Relaxed structures from a DFT study of these cases:
- a top Si atom (originally bonded to 4 O) carrying 1 acac (the surface has 1 H on its O atoms) on amorphous SiO2 with 1.4 free OH per nm²
- the reaction Si* + Hacac(g) → Si(acac)* + H* (on O) at a top Si atom (originally bonded to 4 O) on amorphous SiO2 with 1.4 free OH per nm²

They can include metastable forms and reference structures, such as a clean host or a free molecule. Learned potentials proposed many of the starting structures, and made any amorphous part.

A slab (C5H16O60Si29), relaxed in r2SCAN+rVV10 with the first 34 atoms held:
110
Lattice="12.0481 0 0 -0.1842 12.0409 0 0 0 30" pbc="T T F"
H 6.495 8.504 6
H 1.397 2.37 6.221
H 5.891 4.253 6.189
H 11.44 11.547 6.235
O 0.269 11.591 6.618
O 0.771 2.226 6.933
O 8.161 3.645 7.092
H 10.633 4.226 7.212
Si 6.606 3.958 7.436
Si 6.571 8.685 7.449
Si 0.771 0.764 7.654
O 7.192 10.182 7.744
H 2.94 4.14 7.884
Si 9.444 3.98 8.027
O 5.941 2.668 8.148
O 7.549 7.546 8.092
O 5.076 8.57 8.086
O 2.237 0.405 8.21
O 6.488 5.182 8.481
O 9.145 0.083 8.704
O 11.695 0.874 8.784
O 9.067 5.368 8.81
O 3.884 10.753 8.875
O 9.703 2.679 8.951
Si 7.654 6.183 8.968
Si 7.948 10.878 9.001
Si 3.326 0.06 9.346
Si 10.2 1.178 9.301
Si 4.285 9.267 9.312
O 8.806 9.659 9.647
O 2.968 8.441 9.835
O 6.863 11.426 10.101
O 5.329 9.28 10.562
O 2.308 11.819 10.685
Si 3.044 4.294 9.377
O 4.466 1.146 9.64
Si 5.368 2.464 9.625
O 3.039 5.881 9.605
O 4.43 3.71 10.02
O 1.83 3.602 10.211
O 6.709 2.341 10.531
O 7.339 6.407 10.537
Si 2.824 7.065 10.66
O 10.397 1.072 10.879
Si 9.122 9.461 11.264
O 1.381 6.89 11.388
O 9.12 3.211 11.597
O 11.789 3.238 11.705
O 4.063 7.139 11.713
O 10.565 10.05 11.665
Si 7.063 11.551 11.7
Si 7.703 2.466 11.766
Si 1.365 3.362 11.757
O 8.976 7.935 11.779
Si 10.486 2.33 11.896
Si 7.662 6.993 12.011
Si 5.024 8.438 11.953
O 7.981 10.299 12.078
Si 1.997 0.299 12.153
O 8.173 0.869 12.171
O 1.991 1.938 12.246
O 6.426 7.909 12.523
O 0.314 11.812 12.476
O 5.758 11.862 12.595
O 1.776 4.675 12.663
Si 1.1 6.191 12.841
O 4.266 9.442 12.935
O 6.883 3.029 12.994
Si 11.265 10.72 12.986
O 7.859 5.826 13.106
O 2.857 11.735 13.23
O 10.374 1.669 13.345
O 11.618 5.855 13.297
O 0.039 9.539 13.737
Si 9.128 0.597 13.906
O 1.614 7.322 13.899
O 10.042 11.374 13.879
Si 3.599 10.489 13.96
Si 6.186 0.012 14.254
H 11.201 2.784 14.391
O 7.588 11.685 14.388
Si 7.143 2.673 14.567
Si 11.188 5.025 14.637
Si 1.165 8.742 14.625
O 11.756 3.521 14.712
Si 8.049 5.457 14.691
O 5.989 1.537 14.844
O 8.558 1.915 14.801
O 9.604 5.042 14.84
O 2.499 9.665 14.801
O 4.827 11.111 14.86
O 7.163 4.159 15.204
O 7.648 6.69 15.637
O 11.953 5.813 15.857
H 8.382 7.259 15.936
O 0.598 8.521 16.108
H 11.744 8.16 16.198
O 10.032 7.617 16.66
H 0.966 3.665 16.963
H 2.019 5.042 17.23
C -0.028 5.523 17.162
C 1.068 4.593 17.529
C 10.087 6.985 17.727
C 11.161 6.075 18.057
H 8.339 7.962 18.481
H 1.084 4.384 18.596
H 8.392 6.208 18.75
C 8.986 7.127 18.739
H 11.252 5.759 19.088
H 9.394 7.258 19.742

A slab (C5H16O60Si29), relaxed in r2SCAN+rVV10 with the first 34 atoms held:
110
Lattice="12.0481 0 0 -0.1842 12.0409 0 0 0 30" pbc="T T F"
H 6.495 8.504 6
H 1.397 2.37 6.221
H 5.891 4.253 6.189
H 11.44 11.547 6.235
O 0.269 11.591 6.618
O 0.771 2.226 6.933
O 8.161 3.645 7.092
H 10.633 4.226 7.212
Si 6.606 3.958 7.436
Si 6.571 8.685 7.449
Si 0.771 0.764 7.654
O 7.192 10.182 7.744
H 2.94 4.14 7.884
Si 9.444 3.98 8.027
O 5.941 2.668 8.148
O 7.549 7.546 8.092
O 5.076 8.57 8.086
O 2.237 0.405 8.21
O 6.488 5.182 8.481
O 9.145 0.083 8.704
O 11.695 0.874 8.784
O 9.067 5.368 8.81
O 3.884 10.753 8.875
O 9.703 2.679 8.951
Si 7.654 6.183 8.968
Si 7.948 10.878 9.001
Si 3.326 0.06 9.346
Si 10.2 1.178 9.301
Si 4.285 9.267 9.312
O 8.806 9.659 9.647
O 2.968 8.441 9.835
O 6.863 11.426 10.101
O 5.329 9.28 10.562
O 2.308 11.819 10.685
Si 3.036 4.295 9.379
O 4.465 1.147 9.639
Si 5.365 2.466 9.625
O 3.021 5.881 9.615
O 4.425 3.712 10.019
O 1.822 3.603 10.212
O 6.704 2.338 10.532
O 7.305 6.42 10.523
Si 2.813 7.069 10.669
O 10.399 1.079 10.881
Si 9.133 9.451 11.266
O 1.372 6.9 11.406
O 9.109 3.21 11.6
O 11.773 3.254 11.71
O 4.061 7.139 11.713
O 10.579 10.019 11.695
Si 7.074 11.544 11.698
Si 7.697 2.459 11.769
Si 1.349 3.367 11.757
O 8.966 7.92 11.759
Si 10.478 2.336 11.904
Si 5.017 8.441 11.95
Si 7.641 6.999 11.992
O 7.997 10.297 12.078
Si 1.998 0.302 12.153
O 8.177 0.863 12.173
O 1.97 1.94 12.243
O 6.424 7.931 12.529
O 0.325 11.791 12.485
O 5.773 11.841 12.6
O 1.746 4.679 12.667
Si 1.081 6.194 12.859
O 4.249 9.45 12.916
O 6.871 3.005 12.998
Si 11.277 10.702 13.013
O 7.796 5.806 13.06
O 2.883 11.767 13.224
O 10.375 1.682 13.356
O 11.603 5.905 13.356
O 0.067 9.552 13.794
Si 9.141 0.602 13.912
O 1.637 7.312 13.912
Si 3.613 10.509 13.946
O 10.057 11.381 13.893
Si 6.02 12.029 14.256
O 7.608 11.668 14.398
H 11.194 2.895 14.46
Si 7.121 2.645 14.573
Si 7.916 5.434 14.65
Si 1.216 8.741 14.631
Si 11.06 5.126 14.686
O 5.981 1.502 14.849
O 8.548 1.907 14.809
O 11.702 3.651 14.801
O 9.47 5.032 14.806
O 2.516 9.702 14.794
O 4.852 11.083 14.86
O 7.083 4.126 15.209
H 7.706 7.506 15.334
O 9.855 7.981 15.256
O 7.352 6.639 15.559
O 11.611 5.945 16.012
O 0.744 8.452 16.142
H 0.345 7.577 16.229
H 9.001 10.12 16.229
C 9.801 8.156 16.47
C 9.305 9.457 17.036
C 10.951 6.06 17.201
C 10.161 7.122 17.446
H 10.105 9.922 17.62
H 8.47 9.283 17.72
H 10.994 4.022 17.753
C 11.281 4.99 18.174
H 0.313 4.953 18.334
H 9.776 7.233 18.452
H 10.773 5.139 19.123

A slab (C5H16O60Si29), relaxed in r2SCAN+rVV10 with the first 34 atoms held:
110
Lattice="12.0481 0 0 -0.1842 12.0409 0 0 0 30" pbc="T T F"
H 6.495 8.504 6
H 1.397 2.37 6.221
H 5.891 4.253 6.189
H 11.44 11.547 6.235
O 0.269 11.591 6.618
O 0.771 2.226 6.933
O 8.161 3.645 7.092
H 10.633 4.226 7.212
Si 6.606 3.958 7.436
Si 6.571 8.685 7.449
Si 0.771 0.764 7.654
O 7.192 10.182 7.744
H 2.94 4.14 7.884
Si 9.444 3.98 8.027
O 5.941 2.668 8.148
O 7.549 7.546 8.092
O 5.076 8.57 8.086
O 2.237 0.405 8.21
O 6.488 5.182 8.481
O 9.145 0.083 8.704
O 11.695 0.874 8.784
O 9.067 5.368 8.81
O 3.884 10.753 8.875
O 9.703 2.679 8.951
Si 7.654 6.183 8.968
Si 7.948 10.878 9.001
Si 3.326 0.06 9.346
Si 10.2 1.178 9.301
Si 4.285 9.267 9.312
O 8.806 9.659 9.647
O 2.968 8.441 9.835
O 6.863 11.426 10.101
O 5.329 9.28 10.562
O 2.308 11.819 10.685
Si 3.035 4.295 9.378
O 4.464 1.147 9.64
Si 5.363 2.467 9.624
O 3.016 5.881 9.614
O 4.424 3.713 10.018
O 1.823 3.6 10.211
O 6.702 2.341 10.532
O 7.312 6.412 10.529
Si 2.809 7.069 10.669
O 10.397 1.078 10.881
Si 9.136 9.449 11.266
O 1.369 6.9 11.407
O 9.112 3.211 11.598
O 11.777 3.249 11.71
O 4.059 7.136 11.712
O 10.583 10.018 11.691
Si 7.075 11.541 11.697
Si 7.7 2.458 11.764
Si 1.352 3.366 11.757
O 8.967 7.919 11.753
Si 10.48 2.335 11.903
Si 5.014 8.439 11.947
Si 7.643 7.005 11.998
O 8.001 10.298 12.077
Si 1.996 0.303 12.152
O 8.174 0.863 12.17
O 1.978 1.941 12.245
O 6.42 7.932 12.524
O 0.318 11.804 12.475
O 5.769 11.835 12.593
O 1.751 4.679 12.665
Si 1.079 6.191 12.86
O 4.241 9.446 12.911
O 6.879 3.006 12.998
Si 11.281 10.704 13.006
O 7.792 5.82 13.08
O 2.872 11.758 13.229
O 10.369 1.682 13.355
O 11.605 5.898 13.359
O 0.09 9.568 13.784
Si 9.143 0.598 13.908
O 1.637 7.308 13.914
Si 3.608 10.501 13.946
O 10.058 11.378 13.889
Si 6.016 12.019 14.247
O 7.604 11.667 14.386
H 11.18 2.909 14.456
Si 7.12 2.628 14.568
Si 1.216 8.739 14.631
Si 11.056 5.143 14.7
Si 7.914 5.421 14.653
O 5.975 1.493 14.841
O 8.546 1.897 14.814
O 11.692 3.661 14.795
O 9.461 5.031 14.829
O 2.526 9.687 14.805
O 4.85 11.075 14.856
O 10.018 7.818 14.961
O 7.072 4.107 15.214
O 7.361 6.647 15.558
H 8.509 9.745 15.559
O 11.629 5.896 16.059
C 9.675 8.047 16.116
O 0.742 8.457 16.142
H 6.696 6.408 16.206
H 0.295 7.607 16.227
C 8.897 9.282 16.462
H 9.566 9.986 16.968
C 10.898 6.147 17.183
C 10.012 7.159 17.236
H 8.085 9.051 17.154
H 11.084 4.221 18.039
H 9.535 7.351 18.189
C 11.26 5.263 18.319
H 0.281 5.354 18.53
H 10.691 5.503 19.214

A slab (C5H16O60Si29), relaxed in r2SCAN+rVV10 with the first 34 atoms held:
110
Lattice="12.0481 0 0 -0.1842 12.0409 0 0 0 30" pbc="T T F"
H 6.495 8.504 6
H 1.397 2.37 6.221
H 5.891 4.253 6.189
H 11.44 11.547 6.235
O 0.269 11.591 6.618
O 0.771 2.226 6.933
O 8.161 3.645 7.092
H 10.633 4.226 7.212
Si 6.606 3.958 7.436
Si 6.571 8.685 7.449
Si 0.771 0.764 7.654
O 7.192 10.182 7.744
H 2.94 4.14 7.884
Si 9.444 3.98 8.027
O 5.941 2.668 8.148
O 7.549 7.546 8.092
O 5.076 8.57 8.086
O 2.237 0.405 8.21
O 6.488 5.182 8.481
O 9.145 0.083 8.704
O 11.695 0.874 8.784
O 9.067 5.368 8.81
O 3.884 10.753 8.875
O 9.703 2.679 8.951
Si 7.654 6.183 8.968
Si 7.948 10.878 9.001
Si 3.326 0.06 9.346
Si 10.2 1.178 9.301
Si 4.285 9.267 9.312
O 8.806 9.659 9.647
O 2.968 8.441 9.835
O 6.863 11.426 10.101
O 5.329 9.28 10.562
O 2.308 11.819 10.685
Si 3.033 4.295 9.381
O 4.463 1.148 9.64
Si 5.363 2.467 9.624
O 3.008 5.88 9.624
O 4.426 3.715 10.018
O 1.825 3.595 10.215
O 6.702 2.336 10.532
O 7.306 6.414 10.525
Si 2.812 7.072 10.675
O 10.393 1.075 10.881
Si 9.131 9.449 11.265
O 1.377 6.924 11.425
O 9.106 3.208 11.599
O 11.771 3.245 11.696
O 4.068 7.136 11.712
O 10.575 10.021 11.693
Si 7.071 11.542 11.698
Si 7.694 2.459 11.769
Si 1.344 3.369 11.76
O 8.969 7.917 11.751
Si 10.475 2.334 11.902
Si 5.026 8.435 11.946
Si 7.651 6.992 11.993
O 7.993 10.294 12.078
Si 1.993 0.303 12.152
O 8.171 0.862 12.177
O 1.966 1.94 12.249
O 6.431 7.926 12.53
O 0.321 11.789 12.486
O 5.767 11.841 12.598
O 1.734 4.688 12.663
Si 1.05 6.197 12.859
O 4.261 9.445 12.913
O 6.866 3.006 12.997
Si 11.267 10.705 13.011
O 7.809 5.806 13.066
O 2.875 11.757 13.224
O 11.562 5.898 13.298
O 10.369 1.676 13.351
O 0.054 9.556 13.8
Si 9.134 0.603 13.907
O 1.576 7.306 13.948
Si 3.617 10.504 13.935
O 10.048 11.379 13.894
Si 6.014 12.032 14.253
H 11.145 2.919 14.447
O 7.6 11.668 14.396
Si 7.118 2.648 14.572
Si 1.193 8.747 14.636
Si 11.053 5.159 14.672
Si 7.915 5.441 14.661
O 5.977 1.504 14.848
O 8.542 1.905 14.806
O 11.679 3.67 14.752
O 2.529 9.678 14.784
O 9.465 5.059 14.854
O 4.846 11.084 14.859
O 9.919 7.873 15.05
O 7.083 4.126 15.211
H 7.556 7.523 15.271
O 7.302 6.64 15.553
O 11.726 5.939 15.941
H 8.636 9.865 15.861
O 0.712 8.545 16.171
C 9.773 8.089 16.254
C 9.007 9.304 16.717
H 1.263 9.002 16.809
C 11.217 6.264 17.136
C 10.291 7.233 17.305
H 9.659 9.946 17.314
H 8.179 9.003 17.365
H 11.703 4.44 18.104
H 0.874 5.692 18.247
C 11.844 5.513 18.257
H 9.99 7.455 18.321
H 11.434 5.805 19.221
